Relaxed surfaces of PdCu2Te6 (P21/c)

Miller indices refer to the conventional cell with roughly a = 9.3 Å, b = 6.6 Å, c = 14.7 Å, beta = 108.4°. A slab's termination, or an adsorbate's site, needn't be the most stable one. Unless it was free, the lattice is the bulk crystal's, which may come from another functional.

A (101) slab (16 Cu, 8 Pd and 48 Te atoms), relaxed in r2SCAN+rVV10:
72
Lattice="6.5898 0 0 0 19.8337 0 0 0 25.8704" pbc="T T F"
Te 4.151 5.724 7.112
Te 0.946 10.816 7.093
Te 4.27 12.371 7.101
Te 0.875 17.371 7.085
Te 4.212 18.988 7.146
Te 0.92 4.161 7.182
Pd 3.303 3.367 8.099
Pd 0.079 13.162 8.057
Cu 3.246 16.702 8.116
Cu 0.002 6.459 8.161
Cu 3.349 10.107 8.173
Cu 6.57 19.654 8.169
Te 5.841 9.078 8.489
Te 2.555 14.049 8.518
Te 2.489 0.812 8.593
Te 5.786 2.496 8.635
Te 2.539 7.453 8.603
Te 5.836 15.7 8.589
Te 5.686 5.83 10.515
Te 2.459 10.772 10.522
Te 2.456 17.321 10.52
Te 5.738 19.006 10.543
Te 2.372 4.116 10.57
Te 5.746 12.396 10.551
Cu 6.541 9.884 11.122
Pd 3.207 6.658 11.217
Cu 3.273 13.262 11.201
Pd 6.572 16.486 11.235
Cu 3.222 0.014 11.261
Cu 6.465 3.309 11.269
Te 0.742 0.789 12.149
Te 4.027 2.481 12.116
Te 0.748 7.454 12.069
Te 4.069 9.12 12.074
Te 0.817 14.029 12.078
Te 4.1 15.715 12.101
Te 4.037 5.826 13.721
Te 0.733 4.135 13.754
Te 0.805 10.735 13.77
Te 4.112 12.42 13.792
Te 0.774 17.33 13.797
Te 4.043 18.996 13.801
Cu 3.171 3.307 14.601
Cu 6.517 6.602 14.609
Pd 3.277 9.963 14.635
Cu 6.567 13.187 14.67
Cu 3.246 16.565 14.748
Pd 6.502 19.792 14.653
Te 5.666 2.5 15.301
Te 2.444 7.444 15.327
Te 2.451 14.053 15.319
Te 5.754 15.677 15.348
Te 2.391 0.785 15.355
Te 5.751 9.128 15.351
Te 2.491 4.12 17.235
Te 5.784 5.804 17.277
Te 2.541 10.75 17.281
Te 5.834 18.997 17.268
Te 5.85 12.401 17.352
Te 2.546 17.371 17.381
Cu 3.297 0.157 17.71
Cu 3.275 6.796 17.701
Cu 0.054 16.342 17.698
Pd 0.008 3.249 17.771
Cu 6.541 9.748 17.754
Pd 3.374 13.287 17.814
Te 4.215 2.454 18.688
Te 0.917 7.462 18.725
Te 0.856 0.891 18.758
Te 4.17 9.079 18.786
Te 0.975 14.078 18.769
Te 4.241 15.634 18.777

A (010) slab (16 Cu, 8 Pd and 48 Te atoms), relaxed in r2SCAN+rVV10:
72
Lattice="9.3442 0 0 -4.6696 14.0353 0 0 0 25.868" pbc="T T F"
Te 5.761 7.009 7.116
Te 2.283 8.234 7.098
Te 1.094 11.792 7.101
Te -2.375 12.995 7.109
Te 1.059 2.36 7.158
Te 6.983 3.625 7.169
Pd 0.027 0.077 8.088
Cu 4.565 9.257 8.086
Cu 0.135 9.52 8.123
Pd -0.071 14.011 8.055
Cu -0.116 4.537 8.238
Cu 4.77 4.756 8.173
Te -2.361 10.533 8.468
Te 6.98 1.21 8.585
Te 3.473 2.36 8.573
Te 2.28 5.901 8.599
Te -1.238 7.057 8.591
Te 3.486 11.745 8.553
Te 5.837 4.635 10.544
Te 4.692 8.192 10.476
Te 1.181 9.32 10.504
Te 0.045 3.465 10.594
Te 0.031 12.827 10.556
Te -3.447 14.008 10.58
Cu -2.31 11.55 11.091
Cu 2.429 2.314 11.241
Pd -2.302 6.99 11.199
Pd 2.346 6.966 11.221
Cu 2.391 11.661 11.208
Cu 7.066 2.354 11.36
Te -1.146 9.305 12.047
Te 4.697 10.516 12.022
Te 4.754 1.101 12.115
Te 3.519 4.659 12.119
Te 0.01 5.822 12.103
Te 3.603 14.002 12.122
Te 5.938 6.984 13.746
Te 1.184 11.677 13.749
Te 1.189 2.287 13.821
Te 7.032 3.498 13.846
Te 2.419 8.118 13.753
Te -2.325 12.84 13.765
Cu 4.731 9.371 14.508
Cu 0.094 9.331 14.627
Pd 0.012 13.984 14.647
Cu 4.725 4.643 14.66
Pd -4.637 14.007 14.669
Cu 0.025 4.532 14.777
Te 2.366 5.809 15.312
Te -1.112 6.99 15.288
Te -2.29 10.483 15.274
Te 3.503 11.653 15.324
Te 7.027 1.174 15.392
Te 3.516 2.303 15.364
Te 1.096 0.039 17.277
Te 5.82 4.727 17.315
Te 4.645 8.227 17.283
Te 1.138 9.378 17.295
Te -0.054 12.919 17.269
Te -0.026 3.516 17.4
Cu -2.451 11.555 17.63
Cu 2.469 2.502 17.745
Cu 2.435 11.774 17.695
Cu 6.9 2.239 17.782
Pd 2.263 6.993 17.813
Pd -2.308 7.095 17.78
Te -1.276 9.378 18.711
Te 4.648 10.643 18.699
Te 4.618 1.217 18.77
Te 3.429 4.774 18.767
Te -0.04 5.978 18.759
Te 3.427 14.027 18.752

A (10-2) slab (16 Cu, 8 Pd and 48 Te atoms), relaxed in r2SCAN+rVV10 with the first 36 atoms held:
72
Lattice="6.5898 0 0 0 19.8372 0 0 0 25.8651" pbc="T T F"
Te 4.102 0.833 10.47
Te 5.762 4.136 10.492
Te 4.115 7.427 10.462
Te 5.783 10.751 10.47
Te 4.123 14.055 10.492
Te 5.77 17.346 10.462
Pd 3.295 3.315 11.288
Cu 0.013 6.638 11.278
Cu 3.308 9.911 11.297
Pd 0 13.234 11.288
Cu 3.282 16.556 11.278
Cu 6.577 19.83 11.297
Te 0.828 2.494 12.084
Te 2.488 5.797 12.106
Te 0.82 9.122 12.114
Te 2.467 12.413 12.084
Te 0.807 15.716 12.106
Te 2.475 19.04 12.114
Te 4.147 2.508 13.788
Te 5.82 5.812 13.751
Te 4.115 9.095 13.79
Te 5.738 12.426 13.788
Te 4.065 15.73 13.751
Te 5.77 19.014 13.79
Pd 3.295 0.013 14.593
Cu 0.059 3.365 14.596
Cu 3.354 6.58 14.59
Pd 0 9.932 14.593
Cu 3.235 13.284 14.596
Cu 6.53 16.499 14.59
Te 0.82 0.85 15.396
Te 2.525 4.134 15.436
Te 0.852 7.438 15.398
Te 2.475 10.769 15.396
Te 0.77 14.052 15.436
Te 2.443 17.356 15.398
Te 4.053 2.364 7.023
Te 5.832 12.282 7.023
Te 5.73 5.619 7.111
Te 4.155 15.538 7.111
Te 4.179 8.934 7.158
Te 5.706 18.853 7.158
Pd 3.369 6.498 8.029
Pd 6.516 16.417 8.029
Cu 6.317 3.219 8.121
Cu 6.521 9.909 8.118
Cu 3.567 13.137 8.121
Cu 3.364 19.828 8.118
Te 0.845 7.356 8.533
Te 2.45 17.274 8.533
Te 0.774 0.736 8.581
Te 2.466 4.025 8.573
Te 2.521 10.655 8.581
Te 0.829 13.944 8.573
Te 4.116 0.712 17.241
Te 5.769 10.63 17.241
Te 5.765 4.034 17.378
Te 4.118 7.352 17.381
Te 4.119 13.953 17.378
Te 5.766 17.27 17.381
Cu 3.108 3.226 17.783
Cu 3.138 9.878 17.75
Cu 0.187 13.144 17.783
Cu 0.157 19.797 17.75
Pd 0.055 6.519 17.883
Pd 3.24 16.438 17.883
Te 0.833 2.333 18.827
Te 2.408 5.636 18.78
Te 0.804 8.958 18.771
Te 2.462 12.251 18.827
Te 0.887 15.554 18.78
Te 2.49 18.877 18.771

A (10-3) slab (24 Cu, 12 Pd and 72 Te atoms), relaxed in r2SCAN+rVV10:
108
Lattice="6.5898 0 0 0 27.2546 0 0 0 29.1018" pbc="T T F"
Te 4.285 7.528 7.264
Te 4.148 22.48 7.583
Te 5.82 10.887 7.943
Te 3.331 17.796 7.94
Te 2.467 5.65 8.193
Cu 0.03 6.697 8.289
Cu 3.087 20.278 8.342
Te 5.679 25.723 8.321
Te 0.572 20.638 8.533
Pd 3.525 9.761 8.632
Pd 6.464 23.203 8.733
Te 4.253 13.999 8.755
Te 0.97 8.972 8.971
Te 4.052 1.692 9.065
Te 5.817 17.237 9.301
Te 2.413 23.873 9.305
Cu 3.364 26.379 9.515
Cu 6.497 12.855 9.579
Te 2.579 11.998 9.739
Te 5.747 4.891 9.952
Cu 3.415 16.231 10.139
Te 0.774 27.021 10.098
Cu 6.34 2.245 10.327
Te 0.934 15.052 10.68
Te 4.059 20.375 10.679
Te 2.421 2.906 10.943
Pd 3.261 5.552 10.892
Te 4.176 8.173 10.854
Pd 6.523 19.356 10.896
Te 5.702 23.517 11.33
Te 5.808 11.402 11.636
Te 2.369 18.296 11.582
Cu 0.083 8.828 11.726
Cu 3.194 22.64 11.791
Te 0.804 6.154 11.864
Te 4.077 26.648 12.039
Te 4.107 14.742 12.232
Te 0.75 21.51 12.379
Cu 3.333 11.981 12.463
Cu 6.568 25.731 12.571
Te 2.526 9.364 12.742
Te 5.728 2.551 12.841
Te 5.704 17.862 13.06
Te 2.427 24.72 13.24
Pd 3.239 1.616 13.33
Pd 0.004 15.262 13.262
Te 4.105 5.791 13.487
Te 0.834 12.647 13.513
Te 0.803 0.601 13.966
Te 3.94 21.055 13.966
Cu 0.014 4.826 14.087
Cu 3.138 18.494 14.176
Te 2.491 15.859 14.307
Te 5.796 9.016 14.393
Te 2.501 3.831 14.709
Te 5.785 24.243 14.794
Cu 6.433 21.607 14.926
Cu 3.309 8.021 15.015
Te 4.098 12.246 15.136
Te 0.645 19.047 15.136
Te 4.129 0.2 15.589
Te 0.81 7.056 15.615
Pd 6.534 11.232 15.772
Pd 3.299 24.84 15.84
Te 5.722 15.382 15.861
Te 2.409 22.24 16.042
Te 2.433 10.297 16.261
Te 5.821 3.483 16.36
Cu 3.273 14.37 16.531
Cu 0.038 0.866 16.638
Te 4.045 18.592 16.723
Te 0.812 25.36 16.869
Te 0.782 13.454 17.062
Te 4.099 6.693 17.238
Cu 6.489 17.462 17.311
Cu 3.378 4.019 17.376
Te 2.513 1.445 17.466
Te 5.664 21.806 17.52
Te 2.407 16.585 17.772
Te 0.881 4.675 18.248
Pd 6.556 7.296 18.21
Te 5.716 9.942 18.159
Pd 3.228 20.746 18.206
Te 0.765 19.727 18.422
Te 4.229 25.05 18.422
Cu 3.045 10.602 18.775
Te 4.069 13.08 19.004
Cu 0.12 23.871 18.963
Te 2.452 7.956 19.149
Te 5.874 0.849 19.363
Cu 3.202 27.246 19.522
Cu 0.069 13.723 19.587
Te 5.707 16.229 19.797
Te 2.523 22.865 19.801
Te 0.757 11.155 20.037
Te 4.265 3.876 20.131
Te 0.958 26.103 20.347
Pd 3.17 16.899 20.369
Pd 0.23 3.086 20.47
Te 3.867 19.464 20.569
Cu 3.325 6.15 20.813
Te 2.384 14.379 20.78
Cu 6.382 19.824 20.76
Te 5.762 7.198 20.909
Te 2.525 1.96 21.159
Te 0.036 22.306 21.161
Te 0.853 17.621 21.519
Te 0.991 5.319 21.838
